Relaxed structures from a DFT study of Sb on N's site at the inversion domain boundary of the type IDB* on (10-10) in AlN (P63mc)

They can include metastable forms and reference structures, such as a clean host or a free molecule. Learned potentials proposed many of the starting structures, and made any amorphous part.

A guest at one site (Al168N167Sb), relaxed in r2SCAN:
336
Lattice="9.3213 0 0 0 9.9579 0 0 0 37.7299" pbc="T T T"
N 3.153 3.044 0.715
N 9.275 3.044 0.715
N 6.214 3.039 0.845
Al 0.017 4.96 0.839
Al 3.089 4.96 0.839
N 3.156 8.036 0.811
N 6.214 8.023 0.842
N 9.272 8.036 0.811
Al 3.157 9.904 0.803
Al 6.214 9.932 0.845
Al 9.271 9.904 0.803
Al 6.214 4.932 0.857
Al 1.553 2.295 1.338
N 1.553 0.432 1.658
N 1.553 5.706 1.66
Al 4.67 7.419 1.745
Al 7.758 7.419 1.745
Al 1.553 7.573 1.666
N 4.662 0.569 1.755
N 7.766 0.569 1.755
Al 4.648 2.474 1.756
Al 7.78 2.474 1.756
N 4.652 5.515 1.762
N 7.776 5.515 1.762
Sb 1.553 3.172 3.53
N 4.701 8.039 3.529
N 7.727 8.039 3.529
Al 4.703 9.907 3.541
Al 7.725 9.907 3.541
Al 1.553 0.055 3.557
N 4.73 3.049 3.578
N 7.698 3.049 3.578
Al 4.644 4.964 3.581
Al 7.784 4.964 3.581
Al 1.553 5.585 3.556
N 1.553 8.008 3.552
N 3.174 0.43 4.519
N 9.254 0.43 4.519
N 6.214 0.569 4.485
Al 6.214 2.468 4.483
N 6.214 5.533 4.474
N 3.178 5.71 4.514
N 9.25 5.71 4.514
Al 6.214 7.418 4.459
Al 3.171 7.575 4.502
Al 9.256 7.575 4.502
Al 3.413 2.294 4.671
Al 9.015 2.294 4.671
N 6.214 3.053 6.297
Al 3.12 4.962 6.26
Al 6.214 4.951 6.279
Al 9.308 4.961 6.26
N 3.11 8.042 6.327
N 6.214 8.032 6.262
N 9.318 8.042 6.327
Al 3.116 9.901 6.348
Al 6.214 9.923 6.289
Al 9.311 9.901 6.348
N 3.179 3.058 6.373
N 9.249 3.058 6.373
Al 1.553 2.491 7.145
N 1.553 5.503 7.139
N 1.553 0.569 7.153
N 4.675 0.554 7.179
N 7.753 0.554 7.179
Al 4.7 2.48 7.236
Al 7.727 2.48 7.236
N 4.669 5.527 7.159
N 7.759 5.527 7.159
Al 1.553 7.421 7.153
Al 4.671 7.436 7.156
Al 7.756 7.436 7.156
Al 1.553 0.654 9.037
N 1.553 2.568 9.038
Al 1.553 5.599 9.026
Al 4.663 5.616 9.037
Al 7.765 5.616 9.037
N 1.553 7.52 9.03
N 4.664 7.537 9.036
N 7.763 7.537 9.036
Al 4.666 0.626 9.062
Al 7.762 0.626 9.062
N 4.675 2.544 9.092
N 7.752 2.544 9.092
N 0.006 0.047 9.904
N 3.1 0.047 9.904
N 6.214 0.04 9.925
Al 0.001 3.141 9.907
Al 3.106 3.141 9.907
Al 6.214 3.145 9.944
N 3.109 5.028 9.901
N 6.214 5.032 9.913
N 9.319 5.028 9.901
Al 0.003 8.114 9.891
Al 3.103 8.114 9.891
Al 6.214 8.112 9.905
Al 0.002 0.648 11.701
Al 3.104 0.648 11.701
Al 6.214 0.649 11.713
N 0.002 2.545 11.703
N 3.104 2.545 11.703
N 6.214 2.544 11.727
Al 0 5.629 11.696
Al 3.106 5.629 11.696
Al 6.214 5.63 11.705
N 0 7.525 11.691
N 3.107 7.525 11.691
N 6.214 7.524 11.702
N 1.553 0.055 12.588
N 4.657 0.055 12.59
N 7.771 0.055 12.59
Al 1.553 3.136 12.592
Al 4.656 3.136 12.598
Al 7.772 3.136 12.598
N 1.553 5.036 12.585
N 4.658 5.036 12.588
N 7.77 5.036 12.588
Al 1.553 8.113 12.584
Al 4.658 8.114 12.587
Al 7.769 8.114 12.587
Al 1.553 0.648 14.379
Al 4.658 0.648 14.381
Al 7.769 0.648 14.381
N 1.553 2.546 14.383
N 4.658 2.546 14.387
N 7.77 2.546 14.387
Al 1.553 5.627 14.377
Al 4.659 5.627 14.379
Al 7.768 5.627 14.379
N 1.553 7.525 14.377
N 4.659 7.525 14.379
N 7.768 7.525 14.379
N 0.001 0.057 15.271
N 3.106 0.057 15.271
N 6.214 0.057 15.27
Al 0.001 3.138 15.275
Al 3.105 3.138 15.275
Al 6.214 3.137 15.273
N 0.001 5.036 15.27
N 3.106 5.036 15.27
N 6.214 5.036 15.269
Al 0 8.116 15.27
Al 3.106 8.116 15.27
Al 6.214 8.116 15.269
Al 0 0.649 17.061
Al 3.106 0.649 17.061
Al 6.214 0.649 17.06
N 0 2.547 17.064
N 3.106 2.547 17.064
N 6.214 2.547 17.063
Al 0 5.628 17.06
Al 3.106 5.628 17.06
Al 6.214 5.628 17.059
N 0 7.526 17.061
N 3.106 7.526 17.061
N 6.214 7.526 17.06
N 1.553 0.058 17.953
N 4.66 0.058 17.952
N 7.767 0.058 17.952
Al 1.553 3.139 17.955
Al 4.66 3.139 17.953
Al 7.767 3.139 17.953
N 1.553 5.037 17.952
N 4.66 5.037 17.951
N 7.767 5.037 17.951
Al 1.553 8.117 17.952
Al 4.66 8.117 17.952
Al 7.767 8.117 17.952
Al 1.553 0.649 19.742
Al 4.66 0.649 19.742
Al 7.767 0.649 19.742
N 1.553 2.548 19.744
N 4.66 2.548 19.743
N 7.767 2.548 19.743
Al 1.553 5.629 19.742
Al 4.66 5.629 19.741
Al 7.767 5.629 19.741
N 1.553 7.527 19.743
N 4.66 7.527 19.742
N 7.767 7.527 19.742
N -0.001 0.059 20.633
N 3.107 0.059 20.633
N 6.214 0.059 20.633
Al -0.001 3.14 20.633
Al 3.107 3.14 20.633
Al 6.214 3.14 20.633
N 0 5.038 20.632
N 3.107 5.038 20.632
N 6.214 5.038 20.632
Al 0 8.119 20.633
Al 3.107 8.119 20.633
Al 6.214 8.119 20.633
Al 0 0.649 22.424
Al 3.107 0.649 22.424
Al 6.214 0.649 22.424
N 0 2.549 22.424
N 3.107 2.549 22.424
N 6.214 2.549 22.424
Al 0 5.628 22.424
Al 3.107 5.628 22.424
Al 6.214 5.628 22.424
N 0 7.528 22.424
N 3.107 7.528 22.424
N 6.214 7.528 22.424
N 1.553 0.06 23.314
N 4.66 0.06 23.314
N 7.767 0.06 23.314
Al 1.553 3.143 23.309
Al 4.66 3.143 23.309
Al 7.767 3.143 23.309
N 1.553 5.039 23.313
N 4.66 5.039 23.314
N 7.767 5.039 23.314
Al 1.553 8.122 23.309
Al 4.66 8.122 23.309
Al 7.767 8.122 23.309
Al 1.553 0.654 25.11
Al 4.66 0.654 25.11
Al 7.768 0.654 25.11
N 1.553 2.543 25.101
N 4.66 2.543 25.101
N 7.768 2.543 25.101
Al 1.553 5.634 25.11
Al 4.66 5.634 25.11
Al 7.768 5.634 25.11
N 1.553 7.522 25.101
N 4.66 7.522 25.102
N 7.768 7.522 25.102
N 0 0.07 25.969
N 3.107 0.07 25.969
N 6.214 0.07 25.969
Al 0 3.13 25.963
Al 3.106 3.13 25.963
Al 6.214 3.13 25.963
N 0 5.05 25.968
N 3.107 5.05 25.968
N 6.214 5.05 25.968
Al 0 8.108 25.965
Al 3.107 8.108 25.965
Al 6.214 8.108 25.965
N 0.001 3.032 27.839
N 3.106 3.032 27.839
N 6.214 3.032 27.839
Al 0 4.952 27.845
Al 3.106 4.952 27.845
Al 6.214 4.952 27.845
N 0 8.011 27.842
N 3.106 8.011 27.842
N 6.214 8.011 27.842
Al 0 9.93 27.845
Al 3.106 9.93 27.845
Al 6.214 9.93 27.845
N 1.553 0.559 28.709
N 4.66 0.559 28.707
N 7.768 0.559 28.707
Al 1.553 2.448 28.698
Al 4.659 2.448 28.695
Al 7.768 2.448 28.695
N 1.553 5.539 28.71
N 4.66 5.539 28.708
N 7.768 5.539 28.708
Al 1.553 7.427 28.702
Al 4.66 7.427 28.7
Al 7.768 7.427 28.7
N 1.553 3.042 30.494
N 4.659 3.043 30.489
N 7.769 3.043 30.489
Al 1.553 4.939 30.503
Al 4.66 4.939 30.5
Al 7.768 4.939 30.5
N 1.553 8.021 30.5
N 4.659 8.021 30.497
N 7.769 8.021 30.497
Al 1.553 9.917 30.502
Al 4.659 9.916 30.499
Al 7.769 9.916 30.499
N -0.001 0.553 31.388
N 3.107 0.553 31.388
N 6.214 0.553 31.382
Al 3.108 2.453 31.381
Al 6.214 2.453 31.371
Al 9.32 2.453 31.381
N -0.001 5.532 31.39
N 3.107 5.532 31.39
N 6.214 5.534 31.385
Al 0 7.432 31.391
Al 3.107 7.432 31.391
Al 6.214 7.432 31.386
N 3.11 3.043 33.172
N 6.214 3.046 33.153
N 9.318 3.043 33.172
Al 3.109 4.943 33.183
Al 6.214 4.944 33.176
Al 9.319 4.943 33.183
N 0 8.022 33.185
N 3.107 8.022 33.184
N 6.214 8.022 33.176
Al 3.108 9.919 33.18
Al 6.214 9.918 33.172
Al 9.32 9.919 33.18
Al 4.673 2.454 34.049
Al 7.755 2.454 34.049
N 1.553 0.552 34.071
N 4.665 0.553 34.068
N 7.763 0.553 34.068
Al 1.553 2.452 34.054
N 1.553 5.534 34.074
N 4.664 5.535 34.074
N 7.764 5.535 34.074
Al 1.553 7.433 34.079
Al 4.664 7.432 34.074
Al 7.764 7.432 34.074
N 1.553 3.041 35.841
N 4.692 3.05 35.826
N 7.736 3.05 35.827
Al 1.553 4.946 35.868
Al 4.668 4.947 35.869
Al 7.76 4.947 35.869
N 1.553 8.022 35.876
N 4.668 8.022 35.865
N 7.76 8.022 35.865
Al 1.553 9.921 35.865
Al 4.671 9.918 35.859
Al 7.757 9.918 35.859
N 3.117 0.56 36.745
N 9.311 0.56 36.745
Al 3.147 2.461 36.68
Al 9.281 2.461 36.68
N 6.214 0.555 36.775
Al 6.214 2.46 36.772
N 3.112 5.533 36.759
N 6.214 5.532 36.787
N 9.316 5.533 36.759
Al 3.117 7.426 36.758
Al 6.214 7.433 36.777
Al 9.311 7.426 36.758

A guest at one site (Al168N167Sb), relaxed in r2SCAN:
336
Lattice="9.3213 0 0 0 9.9579 0 0 0 37.7299" pbc="T T T"
Sb 0 3.166 0.834
N 3.147 8.031 0.838
N 6.174 8.031 0.838
Al 3.149 9.899 0.847
Al 6.171 9.899 0.847
Al 0 0.047 0.862
N 3.178 3.042 0.885
N 6.143 3.042 0.885
Al 3.091 4.955 0.888
Al 6.23 4.955 0.888
Al 0 5.578 0.863
N 0 7.999 0.861
N 1.62 0.426 1.826
N 7.7 0.426 1.826
N 4.66 0.561 1.792
Al 4.66 2.463 1.795
N 4.66 5.525 1.785
N 1.625 5.701 1.823
N 7.695 5.7 1.823
Al 4.66 7.413 1.773
Al 1.618 7.567 1.815
Al 7.702 7.567 1.815
Al 1.859 2.292 1.98
Al 7.461 2.292 1.98
N 4.66 3.035 3.608
Al 4.66 4.946 3.587
Al 1.566 4.958 3.566
Al 7.754 4.958 3.566
N 1.557 8.03 3.635
N 4.66 8.017 3.574
N 7.764 8.03 3.635
Al 1.562 9.898 3.647
Al 4.66 9.917 3.59
Al 7.758 9.898 3.647
N 1.625 3.039 3.683
N 7.696 3.039 3.683
N 0 0.563 4.492
N 3.122 0.553 4.511
N 6.199 0.553 4.511
Al 0 2.462 4.479
N 0 5.512 4.471
N 3.115 5.529 4.497
N 6.206 5.529 4.497
Al 0 7.409 4.489
Al 3.117 7.418 4.492
Al 6.204 7.418 4.492
Al 3.145 2.45 4.567
Al 6.175 2.45 4.567
N 0 3.045 6.287
N 3.122 3.053 6.336
N 6.198 3.053 6.336
Al 0 4.931 6.279
Al 3.11 4.942 6.297
Al 6.211 4.942 6.297
N 0 8.026 6.281
N 3.112 8.024 6.286
N 6.209 8.024 6.286
Al 0 9.918 6.295
Al 3.113 9.91 6.308
Al 6.207 9.91 6.308
N 1.55 5.52 7.148
N 7.771 5.52 7.148
Al 1.553 7.438 7.147
Al 7.768 7.438 7.147
N 1.554 0.54 7.156
N 4.66 0.539 7.175
N 7.767 0.54 7.156
Al 1.55 2.462 7.16
Al 4.66 2.461 7.2
Al 7.771 2.463 7.16
N 4.66 5.526 7.161
Al 4.66 7.439 7.157
Al 1.553 0.635 9.036
Al 7.768 0.635 9.036
N 1.552 2.553 9.036
N 7.769 2.553 9.036
Al 1.552 5.615 9.027
Al 4.66 5.617 9.036
Al 7.769 5.615 9.027
N 1.553 7.534 9.025
N 4.66 7.537 9.034
N 7.767 7.534 9.025
Al 4.66 0.628 9.052
N 4.66 2.547 9.063
N 0 0.047 9.899
N 3.103 0.046 9.904
N 6.218 0.046 9.904
Al 0 3.14 9.894
Al 3.103 3.14 9.899
Al 6.218 3.14 9.899
N 0 5.028 9.895
N 3.105 5.029 9.897
N 6.216 5.029 9.897
Al 0 8.117 9.886
Al 3.104 8.117 9.891
Al 6.216 8.117 9.891
Al 0 0.649 11.692
Al 3.105 0.65 11.695
Al 6.216 0.65 11.695
N 0 2.546 11.69
N 3.104 2.546 11.694
N 6.216 2.546 11.694
Al 0 5.629 11.689
Al 3.106 5.628 11.691
Al 6.215 5.628 11.691
N 0 7.525 11.684
N 3.106 7.524 11.688
N 6.215 7.524 11.688
N 1.552 0.055 12.58
N 4.66 0.056 12.578
N 7.769 0.055 12.58
Al 1.552 3.136 12.581
Al 4.66 3.135 12.58
Al 7.769 3.136 12.581
N 1.552 5.035 12.577
N 4.66 5.035 12.576
N 7.768 5.035 12.577
Al 1.552 8.114 12.577
Al 4.66 8.114 12.576
Al 7.768 8.114 12.577
Al 1.553 0.647 14.37
Al 4.66 0.647 14.369
Al 7.768 0.647 14.37
N 1.553 2.546 14.372
N 4.66 2.546 14.371
N 7.768 2.546 14.372
Al 1.553 5.627 14.368
Al 4.66 5.626 14.367
Al 7.768 5.627 14.368
N 1.553 7.525 14.369
N 4.66 7.525 14.368
N 7.768 7.525 14.369
N 0 0.056 15.261
N 3.107 0.056 15.259
N 6.214 0.056 15.259
Al 0 3.137 15.262
Al 3.107 3.137 15.261
Al 6.214 3.137 15.261
N 0 5.035 15.259
N 3.107 5.035 15.258
N 6.214 5.035 15.258
Al 0 8.115 15.26
Al 3.107 8.115 15.259
Al 6.214 8.115 15.259
Al 3.107 0.648 17.049
Al 6.214 0.648 17.049
Al 0 5.627 17.049
Al 3.107 5.627 17.049
Al 6.214 5.627 17.049
N 3.107 7.525 17.05
N 6.214 7.525 17.05
Al 0 0.648 17.05
N 0 2.546 17.052
N 3.107 2.546 17.051
N 6.214 2.546 17.051
N 0 7.525 17.05
N 1.554 0.057 17.941
N 4.66 0.057 17.941
N 7.767 0.057 17.941
Al 1.554 3.137 17.942
Al 4.66 3.137 17.942
Al 7.767 3.137 17.942
N 1.554 5.036 17.94
N 4.66 5.036 17.94
N 7.767 5.036 17.94
Al 1.553 8.116 17.941
Al 4.66 8.116 17.941
Al 7.767 8.116 17.941
Al 1.553 0.648 19.731
Al 4.66 0.648 19.731
Al 7.768 0.648 19.731
N 1.554 2.547 19.731
N 4.66 2.547 19.731
N 7.767 2.547 19.731
Al 1.553 5.627 19.73
Al 4.66 5.627 19.73
Al 7.768 5.627 19.73
N 1.553 7.526 19.731
N 4.66 7.526 19.731
N 7.768 7.526 19.731
N 0 0.057 20.621
N 3.107 0.057 20.622
N 6.214 0.057 20.622
Al 0 3.138 20.621
Al 3.107 3.138 20.622
Al 6.214 3.138 20.622
N 0 5.036 20.621
N 3.107 5.036 20.621
N 6.214 5.036 20.621
Al 0 8.117 20.622
Al 3.107 8.117 20.622
Al 6.214 8.117 20.622
Al 0 0.647 22.413
Al 3.107 0.647 22.413
Al 6.214 0.647 22.413
N 0 2.547 22.411
N 3.107 2.547 22.412
N 6.214 2.547 22.412
Al 0 5.626 22.412
Al 3.107 5.626 22.413
Al 6.214 5.626 22.413
N 0 7.526 22.412
N 3.107 7.526 22.413
N 6.214 7.526 22.413
N 1.553 0.058 23.303
N 4.661 0.058 23.303
N 7.768 0.058 23.303
Al 1.553 3.141 23.297
Al 4.661 3.141 23.297
Al 7.768 3.141 23.297
N 1.553 5.037 23.302
N 4.661 5.037 23.302
N 7.768 5.037 23.302
Al 1.553 8.12 23.299
Al 4.661 8.12 23.299
Al 7.768 8.12 23.299
Al 1.553 0.651 25.1
Al 4.661 0.651 25.099
Al 7.768 0.651 25.1
N 1.552 2.54 25.088
N 4.661 2.54 25.089
N 7.769 2.54 25.089
Al 1.553 5.631 25.099
Al 4.661 5.631 25.099
Al 7.768 5.631 25.099
N 1.553 7.519 25.091
N 4.661 7.52 25.091
N 7.768 7.519 25.091
Al 3.106 3.129 25.949
Al 6.215 3.129 25.949
N 0 0.067 25.96
N 3.107 0.067 25.957
N 6.215 0.067 25.957
Al 0 3.128 25.952
N 0 5.047 25.959
N 3.107 5.048 25.957
N 6.214 5.048 25.957
Al 0 8.105 25.956
Al 3.106 8.105 25.954
Al 6.215 8.105 25.954
N 0 3.028 27.828
N 3.105 3.028 27.823
N 6.216 3.028 27.823
Al 0 4.948 27.837
Al 3.106 4.948 27.834
Al 6.215 4.948 27.834
N 0 8.007 27.834
N 3.106 8.007 27.831
N 6.215 8.007 27.831
Al 0 9.926 27.837
Al 3.106 9.926 27.834
Al 6.215 9.926 27.834
N 1.554 0.555 28.7
N 4.661 0.555 28.693
N 7.767 0.555 28.7
Al 1.554 2.444 28.684
Al 4.661 2.443 28.673
Al 7.767 2.444 28.684
N 1.554 5.534 28.701
N 4.661 5.536 28.695
N 7.767 5.534 28.701
Al 1.553 7.423 28.693
Al 4.66 7.423 28.688
Al 7.768 7.423 28.693
N 1.556 3.038 30.48
N 4.66 3.041 30.46
N 7.764 3.038 30.48
Al 1.555 4.935 30.496
Al 4.66 4.936 30.488
Al 7.766 4.935 30.496
N 1.554 8.016 30.492
N 4.66 8.016 30.484
N 7.767 8.016 30.492
Al 1.555 9.911 30.493
Al 4.66 9.91 30.485
Al 7.766 9.911 30.493
N 0 0.547 31.379
N 3.112 0.548 31.376
N 6.209 0.548 31.376
Al 0 2.447 31.36
Al 3.12 2.449 31.355
Al 6.201 2.449 31.355
N 0 5.529 31.382
N 3.111 5.529 31.382
N 6.21 5.529 31.382
Al 0 7.428 31.386
Al 3.11 7.427 31.38
Al 6.211 7.427 31.38
N 0 3.036 33.149
N 3.138 3.045 33.134
N 6.183 3.045 33.134
Al 0 4.94 33.177
Al 3.115 4.941 33.178
Al 6.206 4.941 33.178
N 0 8.016 33.184
N 3.115 8.015 33.173
N 6.206 8.015 33.173
Al 0 9.914 33.173
Al 3.117 9.912 33.167
Al 6.204 9.912 33.167
Al 1.594 2.455 33.987
Al 7.727 2.455 33.987
N 4.66 0.548 34.083
N 1.563 0.554 34.053
N 7.758 0.554 34.053
Al 4.66 2.454 34.08
N 1.559 5.527 34.067
N 4.66 5.526 34.095
N 7.762 5.527 34.067
Al 1.563 7.42 34.066
Al 4.66 7.427 34.085
Al 7.758 7.42 34.066
N 1.6 3.037 35.752
N 7.72 3.037 35.752
N 1.603 8.03 35.849
N 7.718 8.03 35.849
Al 1.603 9.898 35.84
Al 7.717 9.898 35.84
N 4.66 3.033 35.882
Al 4.66 4.926 35.895
Al 1.536 4.954 35.877
Al 7.785 4.954 35.877
N 4.66 8.017 35.88
Al 4.66 9.926 35.883
Al 0 2.289 36.373
N 0 0.425 36.695
N 0 5.7 36.697
Al 0 7.567 36.704
N 3.108 0.563 36.793
N 6.212 0.563 36.793
Al 3.095 2.467 36.794
Al 6.226 2.467 36.794
N 3.099 5.508 36.8
N 6.222 5.508 36.8
Al 3.117 7.412 36.784
Al 6.204 7.412 36.784

A guest at one site (Al168N167Sb), relaxed in r2SCAN:
336
Lattice="9.3213 0 0 0 9.9579 0 0 0 37.7299" pbc="T T T"
N 0 3.046 0.854
N 3.107 3.046 0.855
N 6.214 3.046 0.855
Al 0 4.945 0.855
Al 3.107 4.945 0.855
Al 6.214 4.945 0.855
N 0 8.025 0.856
N 3.107 8.025 0.856
N 6.214 8.025 0.856
Al 0 9.924 0.854
Al 3.107 9.924 0.855
Al 6.214 9.924 0.855
N 1.553 0.556 1.746
N 4.66 0.556 1.746
N 7.768 0.556 1.746
Al 1.553 2.455 1.745
Al 4.66 2.455 1.745
Al 7.768 2.455 1.745
N 1.553 5.536 1.746
N 4.66 5.536 1.746
N 7.768 5.536 1.746
Al 1.553 7.434 1.746
Al 4.66 7.434 1.747
Al 7.768 7.434 1.746
N 1.552 3.046 3.535
N 4.66 3.046 3.535
N 7.769 3.046 3.535
Al 1.553 4.946 3.537
Al 4.66 4.946 3.537
Al 7.768 4.946 3.537
N 1.553 8.025 3.537
N 4.66 8.025 3.538
N 7.768 8.025 3.537
Al 1.553 9.924 3.537
Al 4.66 9.924 3.537
Al 7.768 9.924 3.537
N 0 0.556 4.428
N 3.106 0.556 4.426
N 6.215 0.556 4.426
Al 0 2.452 4.422
Al 3.106 2.452 4.418
Al 6.215 2.452 4.418
N 0 5.535 4.429
N 3.106 5.535 4.427
N 6.215 5.535 4.427
Al 0 7.431 4.425
Al 3.106 7.431 4.423
Al 6.215 7.431 4.423
N 0 3.053 6.214
N 3.105 3.053 6.209
N 6.216 3.053 6.209
Al 0 4.942 6.227
Al 3.106 4.942 6.224
Al 6.215 4.942 6.224
N 0 8.032 6.218
N 3.105 8.031 6.215
N 6.216 8.031 6.215
Al 0 9.92 6.226
Al 3.106 9.919 6.223
Al 6.215 9.919 6.223
N 1.554 0.545 7.085
N 4.66 0.542 7.078
N 7.767 0.545 7.085
Al 1.554 2.464 7.074
Al 4.66 2.461 7.062
Al 7.767 2.464 7.074
N 1.554 5.527 7.086
N 4.66 5.528 7.08
N 7.767 5.527 7.086
Al 1.553 7.447 7.082
Al 4.66 7.448 7.076
Al 7.768 7.447 7.082
N 1.556 2.568 8.949
N 4.661 2.566 8.929
N 7.765 2.568 8.949
Al 1.555 0.646 8.964
Al 4.66 0.647 8.956
Al 7.766 0.646 8.964
Al 1.555 5.628 8.963
Al 4.66 5.63 8.955
Al 7.766 5.628 8.963
N 1.554 7.546 8.961
N 4.661 7.547 8.953
N 7.767 7.546 8.961
N 0 0.06 9.828
N 3.111 0.06 9.827
N 6.21 0.06 9.827
Al 0 3.153 9.798
Al 3.119 3.151 9.793
Al 6.202 3.151 9.793
N 0 5.042 9.826
N 3.112 5.041 9.823
N 6.209 5.041 9.823
Al 0 8.13 9.824
Al 3.11 8.131 9.818
Al 6.211 8.131 9.818
Al 0 0.659 11.624
Al 3.115 0.658 11.625
Al 6.206 0.658 11.625
N 0 2.561 11.591
N 3.138 2.552 11.576
N 6.183 2.552 11.576
Al 0 5.642 11.622
Al 3.117 5.645 11.616
Al 6.204 5.645 11.616
N 0 7.538 11.628
N 3.115 7.539 11.615
N 6.206 7.539 11.616
Al 1.594 3.14 12.428
Al 7.727 3.14 12.429
N 1.559 0.069 12.51
N 4.66 0.07 12.538
N 7.762 0.069 12.51
Al 4.66 3.141 12.521
N 1.563 5.042 12.496
N 4.66 5.048 12.527
N 7.758 5.042 12.496
Al 1.563 8.133 12.508
Al 4.66 8.127 12.527
Al 7.758 8.133 12.508
N 1.601 2.559 14.194
N 7.72 2.559 14.194
Al 1.536 0.643 14.321
Al 7.785 0.643 14.321
Al 4.66 0.671 14.339
N 4.66 2.563 14.325
Al 4.66 5.629 14.327
Al 1.603 5.657 14.284
Al 7.717 5.657 14.284
N 1.603 7.525 14.292
N 4.66 7.538 14.323
N 7.718 7.525 14.292
Al 0 3.307 14.815
N 0 5.171 15.138
Al 0 7.987 15.147
N 0 9.854 15.141
N 3.099 0.088 15.244
N 6.222 0.088 15.244
Al 3.095 3.129 15.236
Al 6.226 3.129 15.236
N 3.108 5.034 15.236
N 6.213 5.034 15.236
Al 3.117 8.142 15.227
Al 6.204 8.142 15.227
Al 0 0.018 17.037
Sb 0 2.431 17.006
Al 0 5.549 17.035
Al 3.149 5.655 17.021
Al 6.172 5.655 17.021
N 3.147 7.523 17.011
N 6.174 7.523 17.011
N 0 7.555 17.034
Al 3.091 0.641 17.061
Al 6.23 0.641 17.061
N 3.178 2.554 17.058
N 6.143 2.554 17.058
Al 4.66 8.141 17.947
N 4.66 0.072 17.959
Al 4.66 3.133 17.968
N 4.66 5.035 17.966
N 1.62 5.17 17.999
N 7.701 5.17 17.999
Al 1.618 7.987 17.989
Al 7.702 7.987 17.989
N 1.625 9.854 17.997
N 7.696 9.854 17.997
Al 1.859 3.303 18.153
Al 7.462 3.303 18.153
Al 1.566 0.639 19.739
Al 7.755 0.639 19.739
N 4.66 7.537 19.747
Al 4.66 0.651 19.759
N 4.66 2.561 19.781
Al 4.66 5.638 19.762
Al 1.562 5.657 19.818
Al 7.759 5.657 19.818
N 1.557 7.524 19.808
N 7.764 7.524 19.808
N 1.625 2.557 19.855
N 7.696 2.557 19.855
N 0 0.084 20.646
N 3.115 0.067 20.671
N 6.206 0.067 20.671
Al 0 3.132 20.658
Al 3.145 3.144 20.744
Al 6.175 3.144 20.744
N 0 5.033 20.665
N 3.122 5.043 20.684
N 6.199 5.043 20.684
Al 0 8.142 20.668
Al 3.117 8.133 20.67
Al 6.204 8.133 20.67
Al 0 0.66 22.449
Al 3.11 0.651 22.466
Al 6.21 0.651 22.466
N 0 2.558 22.464
N 3.123 2.551 22.511
N 6.198 2.551 22.511
Al 0 5.631 22.463
Al 3.113 5.64 22.475
Al 6.207 5.64 22.475
N 0 7.536 22.458
N 3.112 7.537 22.463
N 6.209 7.537 22.463
N 1.55 0.067 23.349
N 7.771 0.067 23.349
Al 1.553 8.129 23.347
Al 7.768 8.129 23.347
N 4.66 0.063 23.363
Al 1.55 3.148 23.358
Al 7.77 3.148 23.358
Al 4.66 3.151 23.398
N 1.554 5.046 23.355
N 4.66 5.047 23.372
N 7.767 5.046 23.355
Al 4.66 8.129 23.358
Al 1.552 0.659 25.149
Al 7.769 0.659 25.149
N 1.553 7.527 25.141
N 7.767 7.527 25.141
Al 4.66 0.658 25.16
N 1.551 2.548 25.151
N 4.66 2.545 25.176
N 7.77 2.548 25.151
Al 1.553 5.639 25.154
Al 4.66 5.641 25.166
Al 7.768 5.639 25.154
N 4.66 7.528 25.15
N 0 0.074 26.01
N 3.104 0.074 26.013
N 6.217 0.074 26.013
Al 0 3.135 26.014
Al 3.102 3.134 26.02
Al 6.219 3.134 26.02
N 0 5.055 26.014
N 3.104 5.054 26.018
N 6.216 5.054 26.018
Al 0 8.114 26.006
Al 3.105 8.114 26.009
Al 6.216 8.114 26.009
N 0 3.039 27.89
N 3.105 3.039 27.895
N 6.216 3.039 27.895
Al 0 4.958 27.892
Al 3.106 4.958 27.895
Al 6.215 4.958 27.895
N 0 8.016 27.884
N 3.106 8.016 27.886
N 6.215 8.016 27.886
Al 0 9.936 27.888
Al 3.106 9.936 27.89
Al 6.215 9.936 27.89
Al 1.552 2.453 28.749
Al 4.66 2.453 28.748
Al 7.769 2.453 28.749
Al 1.553 7.433 28.745
Al 4.66 7.433 28.745
Al 7.768 7.433 28.745
N 1.552 0.565 28.754
N 4.66 0.565 28.752
N 7.769 0.565 28.754
N 1.552 5.545 28.756
N 4.66 5.545 28.755
N 7.769 5.545 28.756
N 1.553 3.047 30.545
N 4.66 3.047 30.544
N 7.768 3.047 30.545
Al 1.553 4.943 30.548
Al 4.66 4.943 30.547
Al 7.768 4.943 30.548
N 1.553 8.026 30.542
N 4.66 8.026 30.542
N 7.768 8.026 30.542
Al 1.553 9.922 30.546
Al 4.66 9.922 30.545
Al 7.768 9.922 30.546
N 0 0.557 31.433
N 3.107 0.558 31.432
N 6.214 0.558 31.432
Al 0 2.457 31.434
Al 3.107 2.457 31.433
Al 6.214 2.457 31.433
N 0 5.537 31.434
N 3.107 5.537 31.433
N 6.214 5.537 31.433
Al 0 7.436 31.432
Al 3.107 7.437 31.431
Al 6.214 7.437 31.431
N 0 3.047 33.225
N 3.107 3.047 33.224
N 6.214 3.047 33.224
Al 0 4.945 33.224
Al 3.107 4.945 33.223
Al 6.214 4.945 33.223
N 0 8.026 33.224
N 3.107 8.026 33.223
N 6.214 8.026 33.223
Al 0 9.924 33.223
Al 3.107 9.924 33.223
Al 6.214 9.924 33.223
N 1.553 0.557 34.113
N 4.66 0.557 34.113
N 7.767 0.557 34.113
Al 1.553 2.456 34.115
Al 4.66 2.456 34.115
Al 7.767 2.456 34.115
N 1.553 5.536 34.114
N 4.66 5.536 34.114
N 7.767 5.536 34.114
Al 1.553 7.435 34.114
Al 4.66 7.435 34.114
Al 7.767 7.435 34.114
N 1.553 3.046 35.904
N 4.66 3.046 35.904
N 7.767 3.046 35.904
Al 1.553 4.945 35.904
Al 4.66 4.945 35.904
Al 7.767 4.945 35.904
N 1.553 8.025 35.904
N 4.66 8.025 35.904
N 7.767 8.025 35.904
Al 1.553 9.924 35.903
Al 4.66 9.924 35.903
Al 7.767 9.924 35.903
N 0 0.557 36.794
N 3.107 0.557 36.795
N 6.214 0.557 36.795
Al 0 2.455 36.795
Al 3.107 2.455 36.795
Al 6.214 2.455 36.795
N 0 5.536 36.795
N 3.107 5.536 36.795
N 6.214 5.536 36.795
Al 0 7.434 36.795
Al 3.107 7.434 36.796
Al 6.214 7.434 36.796
